Relaxed crystal structures

LaOHSe (P4/nmm), relaxed in r2SCAN:
{"group": "P4/nmm", "origin": 2, "cell": {"a": 4.13, "c": 9.15}, "sites": [["La", "2c", 0.25, 0.25, 0.1338], ["O", "2a", 0.75, 0.25, 0], ["H", "2c", 0.25, 0.25, 0.538], ["Se", "2c", 0.25, 0.25, 0.6978]]}
